Relaxed surfaces of Pd29Se4 (P-42m)

Miller indices refer to the conventional cell with roughly a = 5.5 Å, c = 17.5 Å. A slab's termination, or an adsorbate's site, needn't be the most stable one. Unless it was free, the lattice is the bulk crystal's, which may come from another functional.

A (001) slab (29 Pd and 4 Se atoms, net moment 7.1 μB), relaxed in r2SCAN+rVV10 with the first 16 atoms held:
33
Lattice="5.5416 0 0 0 5.5416 0 0 0 30.3477" pbc="T T F"
Pd 1.379 1.379 12.03
Pd 4.174 1.367 11.958
Pd 1.367 4.174 11.958
Pd 4.163 4.163 12.03
Pd 0 0 13.942
Pd 2.771 0 13.935
Pd 0 2.771 13.935
Pd 2.771 2.771 13.919
Pd 1.389 1.389 15.835
Pd 4.153 4.153 15.835
Pd 4.153 1.389 15.873
Pd 1.389 4.153 15.873
Pd 0 0 17.765
Pd 2.771 0 17.773
Pd 0 2.771 17.773
Pd 2.771 2.771 17.789
Pd 0 0 7.192
Se 4.132 1.41 8.477
Se 1.41 4.132 8.477
Pd 0 0 10.016
Pd 2.771 0 9.983
Pd 0 2.771 9.983
Pd 2.771 2.771 10.067
Pd 4.158 1.383 19.675
Pd 1.383 4.158 19.675
Pd 1.384 1.384 19.758
Pd 4.158 4.158 19.758
Pd 0 0 21.695
Pd 2.771 0 21.692
Pd 0 2.771 21.692
Pd 2.771 2.771 21.69
Se 1.387 1.387 23.163
Se 4.155 4.155 23.163

A (103) slab (87 Pd and 12 Se atoms, net moment 20 μB), relaxed in r2SCAN+rVV10 with the first 39 atoms held:
99
Lattice="5.5416 0 0 0 24.0855 0 0 0 26.4213" pbc="T T F"
Pd 0 4.523 11.15
Se 4.082 2.457 11.196
Pd 2.771 4.543 11.168
Pd 2.771 20.678 11.243
Se 4.082 22.764 11.216
Pd 0 20.698 11.262
Pd 1.367 6.91 11.537
Pd 4.163 6.97 11.578
Pd 0 9.309 11.886
Pd 2.771 9.298 11.875
Pd 1.389 11.638 12.198
Pd 4.153 11.665 12.224
Pd 0 13.994 12.525
Pd 2.771 13.999 12.53
Pd 1.379 16.329 12.847
Pd 4.174 16.373 12.905
Se 1.459 0.647 13.093
Pd 0 2.63 13.173
Pd 2.771 18.68 13.167
Pd 0 18.766 13.248
Pd 0 22.741 13.211
Pd 2.771 2.716 13.255
Se 1.459 20.749 13.328
Pd 4.174 5.023 13.516
Pd 1.379 5.067 13.574
Pd 0 7.402 13.896
Pd 2.771 7.397 13.891
Pd 4.153 9.731 14.198
Pd 1.389 9.758 14.224
Pd 0 12.087 14.535
Pd 2.771 12.098 14.546
Pd 4.163 14.426 14.843
Pd 1.367 14.486 14.884
Pd 0 0.698 15.16
Pd 2.771 0.718 15.178
Se 4.082 18.939 15.226
Se 4.082 22.717 15.205
Pd 0 16.873 15.272
Pd 2.771 16.853 15.253
Se 4.151 6.707 7.092
Pd 0.022 8.646 7.239
Pd 2.743 8.648 7.238
Pd 1.381 10.926 7.59
Pd 4.153 10.947 7.573
Pd 2.773 13.243 7.885
Pd 5.531 13.244 7.887
Pd 1.382 15.539 8.202
Pd 4.15 15.549 8.207
Pd 2.765 17.846 8.531
Pd 5.531 17.845 8.517
Pd 1.366 20.136 8.87
Pd 4.15 20.185 8.913
Se 1.361 0.369 8.964
Se 1.388 4.505 9.137
Pd 5.534 6.528 9.147
Pd 2.771 6.532 9.152
Pd 2.739 22.505 9.159
Pd 5.524 22.535 9.263
Pd 1.381 8.923 9.584
Pd 4.156 8.879 9.588
Pd 2.775 11.256 9.903
Pd 5.534 11.257 9.905
Pd 1.386 13.6 10.222
Pd 4.154 13.587 10.216
Pd 5.538 15.929 10.541
Pd 2.774 15.936 10.551
Pd 1.49 1.949 10.791
Pd 1.37 18.304 10.887
Pd 4.165 18.26 10.864
Pd 1.37 3.092 15.534
Pd 4.165 3.136 15.557
Pd 1.49 19.447 15.631
Pd 2.774 5.46 15.87
Pd 5.538 5.467 15.88
Pd 1.386 7.796 16.199
Pd 4.154 7.808 16.205
Pd 2.775 10.14 16.518
Pd 5.534 10.139 16.516
Pd 1.381 12.473 16.837
Pd 4.156 12.517 16.833
Pd 5.524 22.946 17.158
Pd 2.771 14.864 17.269
Pd 5.534 14.868 17.274
Se 1.388 16.891 17.284
Pd 2.739 22.977 17.263
Pd 4.15 1.211 17.508
Se 1.361 21.027 17.457
Pd 1.366 1.26 17.551
Pd 2.765 3.55 17.89
Pd 5.531 3.551 17.904
Pd 4.15 5.847 18.214
Pd 1.382 5.857 18.219
Pd 2.773 8.153 18.536
Pd 5.531 8.152 18.534
Pd 4.153 10.449 18.848
Pd 1.381 10.47 18.831
Pd 2.743 12.748 19.183
Pd 0.022 12.75 19.182
Se 4.151 14.689 19.329

A (110) slab (87 Pd and 12 Se atoms, net moment 16.1 μB), relaxed in r2SCAN+rVV10 with the first 33 atoms held:
99
Lattice="7.837 0 0 0 17.4278 0 0 0 24.1809" pbc="T T F"
Pd 1.964 0.019 11.058
Pd 5.873 0.019 11.058
Pd 0 1.912 11.058
Pd 3.918 1.935 11.058
Pd 1.95 3.824 11.058
Pd 5.887 3.824 11.058
Pd 3.918 5.745 11.058
Pd 0 5.89 11.058
Pd 0 8.714 11.058
Se 2.064 10.074 11.058
Se 5.773 10.074 11.058
Pd 0 11.537 11.058
Pd 3.918 11.682 11.058
Pd 1.934 13.532 11.058
Pd 5.903 13.532 11.058
Pd 0 15.516 11.058
Pd 3.918 15.493 11.058
Se 3.918 7.354 12.913
Pd 1.959 1.919 13.018
Pd 5.878 1.919 13.018
Pd 0 3.896 12.992
Pd 3.918 3.896 13.043
Pd 1.959 5.864 13.018
Pd 5.878 5.864 13.018
Pd 1.959 11.564 13.018
Pd 5.878 11.564 13.018
Pd 0 13.604 13.009
Pd 3.918 13.604 13.027
Pd 1.959 15.509 13.018
Pd 5.878 15.509 13.018
Pd 0 17.409 13.023
Pd 3.918 17.409 13.013
Se 0 7.354 13.122
Se 2.075 10.4 6.993
Se 5.762 10.4 6.993
Pd 3.918 11.963 6.951
Pd 0 5.539 7.103
Pd 3.918 5.555 7.109
Pd 0 11.7 7.12
Pd 1.969 0.001 7.171
Pd 5.868 0.001 7.171
Pd 0 1.869 7.163
Pd 3.918 1.874 7.156
Pd 1.955 3.696 7.157
Pd 5.882 3.696 7.157
Pd 1.892 13.64 7.194
Pd 5.945 13.64 7.194
Pd 3.918 15.512 7.162
Pd 0 15.576 7.164
Se 3.918 7.2 8.94
Se 0 7.257 8.929
Pd 3.918 9.621 8.882
Pd 1.946 5.783 9.035
Pd 5.891 5.783 9.035
Pd 1.963 1.892 9.123
Pd 5.874 1.892 9.123
Pd 3.918 3.818 9.136
Pd 1.941 11.632 9.093
Pd 5.896 11.632 9.093
Pd 0 13.598 9.138
Pd 3.918 13.615 9.109
Pd 1.957 15.512 9.125
Pd 5.88 15.512 9.125
Pd 0 17.42 9.125
Pd 3.918 17.406 9.117
Pd 0 3.828 9.157
Pd 0 1.923 14.947
Pd 3.918 1.91 14.936
Pd 1.95 3.825 14.942
Pd 5.887 3.825 14.942
Pd 1.973 13.598 14.917
Pd 5.863 13.598 14.917
Pd 0 15.529 14.949
Pd 3.918 15.542 14.947
Pd 1.955 0.016 14.957
Pd 5.882 0.016 14.957
Pd 0 5.818 15.038
Pd 3.918 5.872 14.97
Pd 3.918 11.589 15.013
Pd 0 11.699 15.014
Pd 3.918 8.687 15.171
Se 1.918 10.184 15.15
Se 5.919 10.184 15.15
Pd 3.918 3.814 16.848
Pd 0 0.003 16.906
Pd 1.986 1.882 16.897
Pd 5.851 1.882 16.897
Pd 0 3.712 16.913
Pd 1.957 5.698 16.93
Pd 5.88 5.698 16.93
Pd 1.955 11.843 16.947
Pd 5.882 11.843 16.947
Pd 0 13.726 16.909
Pd 3.918 13.707 16.885
Pd 1.959 15.549 16.909
Pd 5.878 15.549 16.909
Pd 3.918 17.412 16.903
Se 3.918 7.087 17.113
Se 0 5.628 18.306

A (111) slab (87 Pd and 12 Se atoms, net moment 16.4 μB), relaxed in r2SCAN+rVV10 with the first 41 atoms held:
99
Lattice="7.837 0 0 3.9185 17.8629 0 0 0 26.416" pbc="T T F"
Pd 5.878 9.993 10.963
Pd 9.796 9.993 10.963
Pd 1.95 2.012 11.177
Pd 5.887 2.012 11.177
Pd 3.918 11.985 11.402
Pd 7.837 11.981 11.419
Pd 3.918 3.886 11.598
Pd 7.837 4.028 11.63
Pd 5.878 13.841 11.828
Pd 9.796 13.841 11.828
Pd 7.837 6.783 12.249
Pd 3.918 15.695 12.25
Pd 7.837 15.697 12.24
Se 2.064 8.109 12.548
Se 5.773 8.109 12.548
Pd 5.878 17.586 12.67
Pd 9.796 17.586 12.67
Pd 7.837 9.537 12.869
Pd 3.918 9.679 12.9
Pd 3.918 1.646 13.129
Pd 7.837 1.658 13.079
Pd 5.903 11.483 13.306
Pd 9.771 11.483 13.306
Pd 1.959 3.572 13.536
Pd 5.878 3.572 13.536
Pd 3.918 13.396 13.736
Pd 7.837 13.419 13.741
Se 3.918 5.049 13.76
Se 7.837 5.003 13.965
Pd 5.873 15.302 14.165
Pd 9.801 15.302 14.165
Pd 7.837 17.149 14.58
Pd 3.918 17.172 14.585
Pd 5.878 9.134 14.786
Pd 9.796 9.134 14.786
Pd 1.968 1.152 15
Pd 5.869 1.152 15
Pd 3.918 11.122 15.242
Pd 7.837 11.126 15.225
Pd 7.837 3.027 15.421
Pd 3.918 3.168 15.453
Pd 5.89 11.156 7.185
Pd 9.784 11.156 7.185
Pd 3.918 12.944 7.65
Pd 7.837 12.957 7.645
Pd 5.877 14.736 8.042
Pd 9.797 14.736 8.042
Pd 3.918 16.562 8.454
Pd 7.837 16.563 8.455
Se 5.866 9.132 8.606
Se 9.807 9.132 8.606
Pd 1.959 0.546 8.862
Pd 5.877 0.546 8.862
Pd 3.918 10.523 9.01
Pd 7.837 10.514 9.01
Pd 3.918 2.417 9.289
Pd 7.837 2.421 9.326
Pd 5.883 12.389 9.558
Pd 9.791 12.389 9.558
Pd 1.937 4.275 9.652
Pd 5.9 4.275 9.652
Se 3.918 5.644 9.823
Se 7.837 5.741 9.872
Pd 3.918 14.293 9.951
Pd 7.837 14.291 9.951
Pd 5.879 16.159 10.36
Pd 9.794 16.159 10.36
Pd 3.918 7.955 10.588
Pd 7.837 0.144 10.777
Pd 3.918 0.161 10.785
Pd 5.876 12.983 15.628
Pd 9.798 12.983 15.628
Pd 3.918 14.836 16.047
Pd 7.837 14.83 16.05
Pd 3.918 5.962 16.171
Pd 5.877 16.694 16.461
Pd 9.797 16.694 16.461
Se 1.932 7.455 16.578
Se 5.904 7.455 16.578
Pd 3.918 8.814 16.789
Pd 7.837 8.917 16.795
Pd 3.918 0.723 16.852
Pd 7.837 0.706 16.87
Pd 5.853 10.715 17.092
Pd 9.82 10.715 17.092
Pd 1.976 2.582 17.405
Pd 5.861 2.582 17.405
Pd 3.918 12.589 17.55
Pd 7.837 12.57 17.544
Se 7.837 3.906 17.798
Se 3.918 4.003 17.821
Pd 5.882 14.421 17.956
Pd 9.792 14.421 17.956
Pd 3.918 16.232 18.381
Pd 7.837 16.238 18.372
Pd 1.964 0.142 18.78
Pd 5.873 0.142 18.78
Pd 3.918 1.921 19.237
Pd 7.837 1.929 19.236

A (102) slab (87 Pd and 12 Se atoms, net moment 19.6 μB), relaxed in r2SCAN+rVV10:
99
Lattice="5.5416 0 0 0 20.6534 0 0 0 27.5549" pbc="T T F"
Se 4.165 3.622 6.83
Pd 5.535 1.846 7.642
Pd 2.775 1.892 7.694
Pd 4.134 20.142 7.865
Pd 1.357 20.194 7.867
Pd 2.756 17.868 8.006
Pd 5.521 17.864 8
Pd 0.006 13.251 8.149
Pd 2.767 13.25 8.149
Pd 1.376 15.566 8.09
Pd 4.147 15.554 8.085
Pd 2.816 8.614 8.193
Pd 5.537 8.603 8.187
Pd 1.397 10.937 8.198
Pd 4.173 10.919 8.204
Se 1.402 6.634 8.282
Pd 0.008 4.545 8.652
Se 1.334 2.52 9.544
Pd 2.698 0.457 10.041
Pd 5.515 0.516 10.097
Pd 1.358 18.722 10.22
Pd 2.762 16.394 10.336
Pd 5.536 16.391 10.331
Pd 4.14 18.774 10.262
Pd 0.014 6.846 10.379
Pd 2.769 6.864 10.381
Pd 0.015 11.685 10.443
Pd 2.777 11.681 10.441
Pd 1.39 14.037 10.395
Pd 4.159 14.053 10.402
Pd 1.398 9.27 10.48
Pd 4.173 9.321 10.464
Se 4.134 4.856 10.727
Se 4.051 1.065 11.967
Pd 4.16 17.231 12.542
Pd 2.748 19.683 12.46
Pd 5.515 19.672 12.471
Pd 4.168 12.497 12.649
Pd 0.009 14.88 12.617
Pd 2.778 14.888 12.623
Pd 1.375 17.288 12.568
Pd 0.011 5.312 12.716
Pd 4.183 7.714 12.663
Pd 1.395 7.751 12.719
Pd 0.015 10.126 12.686
Pd 2.789 10.122 12.686
Pd 1.4 12.513 12.655
Pd 2.798 5.389 12.763
Se 1.461 3.37 13.05
Pd 0.171 1.406 13.777
Se 1.461 20.094 14.505
Pd 1.395 15.713 14.836
Pd 2.798 18.075 14.792
Pd 0.011 18.153 14.839
Pd 0.009 8.584 14.938
Pd 2.778 8.577 14.932
Pd 1.4 10.952 14.9
Pd 4.168 10.967 14.906
Pd 0.015 13.339 14.868
Pd 2.789 13.342 14.869
Pd 4.183 15.75 14.892
Pd 1.375 6.176 14.987
Pd 4.16 6.234 15.013
Pd 2.748 3.782 15.095
Pd 5.515 3.793 15.084
Se 4.051 1.746 15.588
Se 4.134 18.609 16.827
Pd 0.015 11.779 17.112
Pd 2.777 11.784 17.114
Pd 4.173 14.144 17.091
Pd 1.398 14.194 17.074
Pd 2.762 7.071 17.219
Pd 5.536 7.073 17.224
Pd 1.39 9.428 17.16
Pd 4.159 9.412 17.153
Pd 0.014 16.619 17.176
Pd 2.769 16.601 17.174
Pd 1.358 4.743 17.334
Pd 4.14 4.691 17.293
Pd 5.515 2.295 17.458
Pd 2.698 2.354 17.514
Se 1.334 0.291 18.01
Pd 0.008 18.92 18.903
Se 1.402 16.83 19.273
Pd 0.006 10.213 19.406
Pd 2.767 10.214 19.406
Pd 1.397 12.528 19.357
Pd 4.173 12.545 19.35
Pd 2.816 14.85 19.361
Pd 5.537 14.862 19.368
Pd 2.756 5.597 19.549
Pd 1.376 7.898 19.465
Pd 4.147 7.91 19.47
Pd 5.521 5.6 19.555
Pd 1.357 3.27 19.688
Pd 4.134 3.322 19.69
Pd 2.775 0.919 19.861
Pd 5.535 0.965 19.913
Se 4.165 19.842 20.725

A (001) slab (58 Pd and 8 Se atoms, net moment 13.8 μB), relaxed in r2SCAN+rVV10:
66
Lattice="5.5416 0 0 0 11.0831 0 0 0 31.7078" pbc="T T F"
Pd 0 0 7.199
Se 1.423 1.409 8.468
Se 4.175 4.163 8.548
Se 1.366 6.92 8.548
Se 4.119 9.674 8.468
Pd 0 0 10.019
Pd 2.771 0 9.981
Pd 0.033 2.761 9.996
Pd 2.804 2.775 10.031
Pd 0 5.542 10.022
Pd 2.771 5.542 10.013
Pd 2.738 8.309 10.031
Pd 5.509 8.322 9.996
Pd 1.401 1.38 11.948
Pd 4.14 9.703 11.948
Pd 4.169 1.381 12.03
Pd 1.399 4.151 12.032
Pd 4.177 4.156 11.951
Pd 1.365 6.927 11.951
Pd 4.143 6.933 12.032
Pd 1.373 9.702 12.03
Pd 0 0 13.933
Pd 2.771 0 13.936
Pd 0.012 2.769 13.932
Pd 2.783 2.768 13.927
Pd 0 5.542 13.927
Pd 2.771 5.542 13.929
Pd 2.758 8.315 13.927
Pd 5.529 8.315 13.932
Pd 4.163 1.387 15.837
Pd 1.393 4.157 15.829
Pd 4.149 6.927 15.829
Pd 1.379 9.696 15.837
Pd 1.393 1.385 15.878
Pd 4.163 4.155 15.871
Pd 1.379 6.928 15.871
Pd 4.149 9.698 15.878
Pd 0 0 17.781
Pd 2.771 0 17.779
Pd 0.012 2.773 17.775
Pd 2.783 2.774 17.781
Pd 0 5.542 17.775
Pd 2.771 5.542 17.772
Pd 2.758 8.309 17.781
Pd 5.529 8.31 17.775
Pd 1.399 1.391 19.675
Pd 4.169 4.16 19.678
Pd 1.373 6.923 19.678
Pd 4.143 9.692 19.675
Pd 4.177 1.385 19.757
Pd 1.401 4.161 19.76
Pd 4.14 6.922 19.76
Pd 1.365 9.698 19.757
Pd 0 0 21.686
Pd 2.771 0 21.694
Pd 0.033 2.78 21.712
Pd 2.804 2.767 21.677
Pd 0 5.542 21.689
Pd 2.771 5.542 21.727
Pd 2.738 8.316 21.677
Pd 5.509 8.303 21.712
Se 4.175 1.378 23.16
Se 1.423 4.132 23.24
Se 4.119 6.951 23.24
Se 1.366 9.705 23.16
Pd 0 5.542 24.509

A (112) slab (87 Pd and 12 Se atoms, net moment 17 μB), relaxed in r2SCAN+rVV10 with the first 49 atoms held:
99
Lattice="7.837 0 0 0 19.1088 0 0 0 28.035" pbc="T T F"
Pd 3.918 10 11.542
Pd 0 9.993 11.559
Pd 1.959 1.33 11.95
Pd 5.878 1.33 11.95
Se 2.064 5.974 11.889
Se 5.773 5.974 11.889
Pd 3.918 16.031 12.116
Pd 0 16.053 12.125
Pd 1.959 11.734 12.331
Pd 5.878 11.734 12.331
Se 3.918 2.732 12.465
Pd 0 7.308 12.49
Pd 3.918 7.441 12.549
Se 0 2.646 12.656
Pd 1.968 17.775 12.9
Pd 5.869 17.775 12.9
Pd 0 13.469 13.106
Pd 3.918 13.465 13.115
Pd 1.934 9.127 13.308
Pd 5.903 9.127 13.308
Pd 0 0.419 13.688
Pd 3.918 0.551 13.747
Pd 1.959 15.234 13.906
Pd 5.878 15.234 13.906
Pd 0 10.937 14.121
Pd 3.918 10.916 14.112
Pd 1.959 6.529 14.288
Pd 5.878 6.529 14.288
Pd 0 17.027 14.739
Pd 3.918 17.048 14.693
Pd 3.918 3.126 14.905
Pd 1.964 12.698 14.913
Pd 5.873 12.698 14.913
Pd 0 8.393 15.116
Pd 3.918 8.386 15.132
Se 1.855 4.367 15.463
Se 5.982 4.367 15.463
Pd 1.959 18.832 15.523
Pd 5.878 18.832 15.523
Pd 0 14.424 15.689
Pd 3.918 14.446 15.699
Pd 1.959 10.127 15.905
Pd 5.878 10.127 15.905
Se 0 1.125 16.039
Pd 3.918 5.701 16.063
Pd 0 5.834 16.123
Se 3.918 1.039 16.23
Pd 1.95 16.168 16.474
Pd 5.887 16.168 16.474
Pd 1.948 10.119 7.215
Pd 5.889 10.119 7.215
Pd 0 11.781 8.032
Pd 3.918 11.773 8.028
Se 2.003 7.836 8.22
Se 5.834 7.836 8.22
Pd 0 9.109 8.839
Pd 1.96 13.418 8.794
Pd 5.877 13.418 8.794
Pd 3.918 9.167 8.887
Pd 0 15.11 9.567
Pd 3.918 15.103 9.566
Pd 1.943 10.819 9.802
Pd 5.894 10.819 9.802
Pd 3.918 6.554 9.92
Pd 1.963 16.838 10.346
Pd 5.874 16.838 10.346
Pd 0 12.576 10.58
Pd 3.918 12.568 10.579
Pd 1.879 8.205 10.694
Pd 5.958 8.205 10.694
Pd 0 18.614 11.163
Pd 3.918 18.619 11.202
Pd 1.957 14.312 11.355
Pd 5.88 14.312 11.355
Pd 0 4.724 11.465
Pd 0 11.846 16.668
Pd 3.918 11.852 16.665
Pd 1.986 7.565 16.835
Pd 5.851 7.565 16.835
Pd 0 18.044 17.345
Pd 1.957 13.584 17.437
Pd 5.88 13.584 17.437
Pd 3.918 17.95 17.365
Pd 0 9.311 17.674
Pd 3.918 9.33 17.68
Pd 0 15.349 18.208
Pd 3.918 15.32 18.219
Pd 1.955 11.05 18.457
Pd 5.881 11.05 18.457
Pd 1.957 17.007 19.132
Pd 5.88 17.007 19.132
Pd 0 12.729 19.226
Pd 3.918 12.721 19.233
Se 0 18.238 19.82
Se 3.918 18.207 19.867
Pd 1.952 14.354 19.983
Pd 5.884 14.354 19.983
Pd 0 16.001 20.808
Pd 3.918 15.97 20.816

A (101) slab (58 Pd and 8 Se atoms, net moment 13.9 μB), relaxed in r2SCAN+rVV10:
66
Lattice="5.5416 0 0 0 18.2876 0 0 0 24.5967" pbc="T T F"
Pd 1.402 12.699 7.238
Pd 4.177 12.681 7.213
Se 4.164 5.347 7.665
Pd 2.83 10.428 7.748
Pd 5.518 10.421 7.745
Pd 2.76 0.221 7.881
Pd 5.536 0.23 7.884
Se 1.392 8.571 8.322
Pd 1.385 16.263 8.411
Pd 4.156 16.27 8.414
Pd 0.026 3.821 8.853
Pd 2.795 3.888 8.949
Pd 0.007 14.064 9.058
Pd 2.78 14.061 9.058
Pd 5.527 6.668 9.224
Pd 1.382 1.689 9.721
Pd 4.151 1.657 9.704
Pd 4.165 11.738 9.739
Pd 1.391 11.708 9.756
Pd 2.76 9.309 10.297
Pd 5.539 9.294 10.307
Pd 2.776 17.675 10.401
Pd 5.539 17.672 10.4
Se 1.341 4.936 10.572
Pd 1.391 15.376 11.013
Pd 4.161 15.366 11.019
Se 4.114 7.458 11.178
Pd 2.73 3.106 11.625
Pd 5.524 3.163 11.622
Pd 0.002 13.08 11.665
Pd 2.779 13.08 11.667
Pd 1.377 0.783 12.319
Pd 4.158 0.841 12.346
Pd 4.158 10.73 12.251
Pd 1.377 10.788 12.277
Pd 0.002 16.779 12.931
Pd 2.779 16.778 12.93
Pd 5.524 8.407 12.974
Pd 2.73 8.464 12.971
Se 4.114 4.112 13.418
Pd 1.391 14.483 13.584
Pd 4.161 14.493 13.578
Se 1.341 6.635 14.024
Pd 2.776 12.183 14.196
Pd 5.539 12.187 14.197
Pd 2.76 2.262 14.3
Pd 5.539 2.277 14.29
Pd 1.391 18.151 14.841
Pd 1.382 9.882 14.876
Pd 4.151 9.914 14.893
Pd 4.165 18.12 14.858
Pd 5.527 4.903 15.372
Pd 0.007 15.795 15.539
Pd 2.78 15.797 15.538
Pd 2.795 7.683 15.648
Pd 0.026 7.75 15.743
Pd 1.385 13.595 16.186
Pd 4.156 13.588 16.183
Se 1.392 3 16.275
Pd 2.76 11.35 16.716
Pd 5.536 11.341 16.713
Pd 2.83 1.143 16.849
Pd 5.518 1.149 16.852
Se 4.164 6.224 16.932
Pd 1.402 17.159 17.358
Pd 4.177 17.177 17.384

A (112) slab (87 Pd and 12 Se atoms, net moment 17 μB), relaxed in r2SCAN+rVV10 with the first 49 atoms held:
99
Lattice="7.837 0 0 0 19.1088 0 0 0 28.035" pbc="T T F"
Pd 3.918 10 11.542
Pd 0 9.993 11.559
Pd 1.959 1.33 11.95
Pd 5.878 1.33 11.95
Se 2.064 5.974 11.889
Se 5.773 5.974 11.889
Pd 3.918 16.031 12.116
Pd 0 16.053 12.125
Pd 1.959 11.734 12.331
Pd 5.878 11.734 12.331
Se 3.918 2.732 12.465
Pd 0 7.308 12.49
Pd 3.918 7.441 12.549
Se 0 2.646 12.656
Pd 1.968 17.775 12.9
Pd 5.869 17.775 12.9
Pd 0 13.469 13.106
Pd 3.918 13.465 13.115
Pd 1.934 9.127 13.308
Pd 5.903 9.127 13.308
Pd 0 0.419 13.688
Pd 3.918 0.551 13.747
Pd 1.959 15.234 13.906
Pd 5.878 15.234 13.906
Pd 0 10.937 14.121
Pd 3.918 10.916 14.112
Pd 1.959 6.529 14.288
Pd 5.878 6.529 14.288
Pd 0 17.027 14.739
Pd 3.918 17.048 14.693
Pd 3.918 3.126 14.905
Pd 1.964 12.698 14.913
Pd 5.873 12.698 14.913
Pd 0 8.393 15.116
Pd 3.918 8.386 15.132
Se 1.855 4.367 15.463
Se 5.982 4.367 15.463
Pd 1.959 18.832 15.523
Pd 5.878 18.832 15.523
Pd 0 14.424 15.689
Pd 3.918 14.446 15.699
Pd 1.959 10.127 15.905
Pd 5.878 10.127 15.905
Se 0 1.125 16.039
Pd 3.918 5.701 16.063
Pd 0 5.834 16.123
Se 3.918 1.039 16.23
Pd 1.95 16.168 16.474
Pd 5.887 16.168 16.474
Pd 1.961 10.165 7.215
Pd 5.876 10.165 7.215
Pd 0 11.796 8.041
Pd 3.918 11.796 8.046
Se 1.957 7.925 8.178
Se 5.88 7.925 8.178
Pd 1.957 13.425 8.799
Pd 5.88 13.425 8.799
Pd 0 9.146 8.893
Pd 3.918 9.141 8.889
Pd 0 15.111 9.57
Pd 3.918 15.107 9.566
Pd 1.957 10.812 9.814
Pd 5.88 10.812 9.814
Pd 1.963 16.841 10.345
Pd 5.874 16.841 10.345
Pd 0 12.572 10.585
Pd 3.918 12.576 10.588
Pd 1.961 8.146 10.667
Pd 5.875 8.146 10.667
Pd 0 18.608 11.154
Pd 3.918 18.618 11.203
Pd 1.956 14.316 11.358
Pd 5.881 14.316 11.358
Pd 0 4.726 11.474
Pd 0 11.849 16.669
Pd 3.918 11.852 16.667
Pd 1.987 7.561 16.832
Pd 5.85 7.561 16.832
Pd 0 17.95 17.308
Pd 1.964 13.587 17.441
Pd 5.873 13.587 17.441
Pd 3.918 17.952 17.367
Pd 0 9.314 17.672
Pd 3.918 9.331 17.682
Pd 0 15.327 18.216
Pd 3.918 15.339 18.224
Pd 0 1.304 18.439
Pd 1.958 11.053 18.457
Pd 5.879 11.053 18.457
Pd 1.943 17.036 19.143
Pd 5.894 17.036 19.143
Pd 0 12.729 19.229
Pd 3.918 12.736 19.236
Se 0 18.372 19.784
Se 3.918 18.215 19.877
Pd 1.946 14.366 19.988
Pd 5.89 14.366 19.988
Pd 0 16.03 20.789
Pd 3.918 15.977 20.814

A (100) slab (58 Pd and 8 Se atoms, net moment 13.7 μB), relaxed in r2SCAN+rVV10 with the first 25 atoms held:
66
Lattice="5.5416 0 0 0 17.4278 0 0 0 25.4551" pbc="T T F"
Pd 0 1.912 11.314
Pd 2.771 1.919 11.314
Pd 0 5.89 11.314
Pd 2.771 5.864 11.314
Pd 0 8.714 11.314
Pd 0 11.537 11.314
Pd 2.771 11.564 11.314
Pd 0 15.516 11.314
Pd 2.771 15.509 11.314
Pd 4.153 0.019 12.703
Pd 4.163 3.824 12.693
Pd 1.367 3.896 12.682
Pd 4.174 13.532 12.682
Pd 1.379 13.604 12.693
Pd 1.389 17.409 12.703
Se 1.459 7.354 12.774
Se 4.082 10.074 12.774
Pd 0 1.919 14.085
Pd 2.771 1.935 14.085
Pd 2.771 5.745 14.085
Pd 0 5.864 14.085
Pd 0 11.564 14.085
Pd 2.771 11.682 14.085
Pd 0 15.509 14.085
Pd 2.771 15.493 14.085
Pd 1.355 3.77 7.291
Pd 4.132 3.754 7.314
Pd 1.409 13.674 7.314
Pd 4.187 13.658 7.291
Pd 0.014 5.746 8.534
Pd 2.7 5.733 8.537
Pd 2.842 11.695 8.537
Pd 5.527 11.682 8.534
Pd 2.759 1.838 8.559
Pd 5.528 1.834 8.557
Pd 0.014 15.594 8.557
Pd 2.782 15.59 8.559
Se 4.131 7.262 9.73
Se 1.411 10.166 9.73
Pd 4.155 0.002 9.909
Pd 1.387 17.426 9.909
Pd 1.372 3.819 9.97
Pd 4.148 3.846 9.998
Pd 1.394 13.582 9.998
Pd 4.17 13.609 9.97
Pd 1.388 0.006 15.43
Pd 4.153 17.422 15.43
Pd 1.379 3.825 15.502
Pd 4.167 3.864 15.485
Pd 1.375 13.564 15.485
Pd 4.162 13.603 15.502
Se 4.159 7.271 15.57
Se 1.383 10.157 15.57
Pd 2.778 1.969 16.842
Pd 5.54 1.966 16.845
Pd 0.002 15.462 16.845
Pd 2.764 15.459 16.842
Pd 2.765 5.749 16.855
Pd 5.524 5.731 16.885
Pd 0.018 11.696 16.885
Pd 2.776 11.679 16.855
Pd 0 8.714 17.133
Pd 4.155 0.008 18.08
Pd 1.387 17.42 18.08
Se 1.391 7.037 18.301
Se 4.151 10.39 18.301
